Relaxed structures: R-3m Bi(0001) on Pm-3m BaMoO3(110)

5 cells of Bi(0001) on 4 of BaMoO3(110), with [10-10] along [001]; the film is strained by +2.9% and +0.8% in the plane and −2.3% along its normal. The learned potential PET-MAD placed the film on the substrate, for up to three pairs of terminations. DFT then relaxed up to 6 Å on each side of the interface, with the rest of the substrate held and the rest of the film rigid, and the same atoms of each slab alone.

The strained slab of R-3m Bi(0001) alone (Bi30), relaxed in r2SCAN+rVV10:
30
Lattice="-8.0599 0 0 -4.0299 -11.3984 0 0 0 23.04" pbc="T T F"
Bi -8.128 -10.811 6.7
Bi -4.098 -8.531 6.7
Bi -8.128 -6.252 6.7
Bi -4.098 -3.972 6.7
Bi -8.128 -1.692 6.7
Bi -10.81 -10.81 8.289
Bi -6.78 -8.531 8.289
Bi -2.75 -6.251 8.289
Bi -6.78 -3.971 8.289
Bi -2.75 -1.692 8.289
Bi -5.411 -10.806 10.713
Bi -9.441 -8.527 10.713
Bi -5.411 -6.247 10.713
Bi -9.441 -3.967 10.713
Bi -5.411 -1.688 10.713
Bi -8.088 -10.808 12.281
Bi -4.059 -8.528 12.281
Bi -8.089 -6.249 12.281
Bi -4.059 -3.969 12.281
Bi -8.089 -1.689 12.281
Bi -10.737 -10.791 14.795
Bi -6.707 -8.512 14.795
Bi -2.677 -6.232 14.795
Bi -6.707 -3.952 14.795
Bi -2.677 -1.673 14.795
Bi -5.345 -10.794 16.354
Bi -9.375 -8.514 16.354
Bi -5.345 -6.235 16.354
Bi -9.375 -3.955 16.354
Bi -5.345 -1.675 16.354
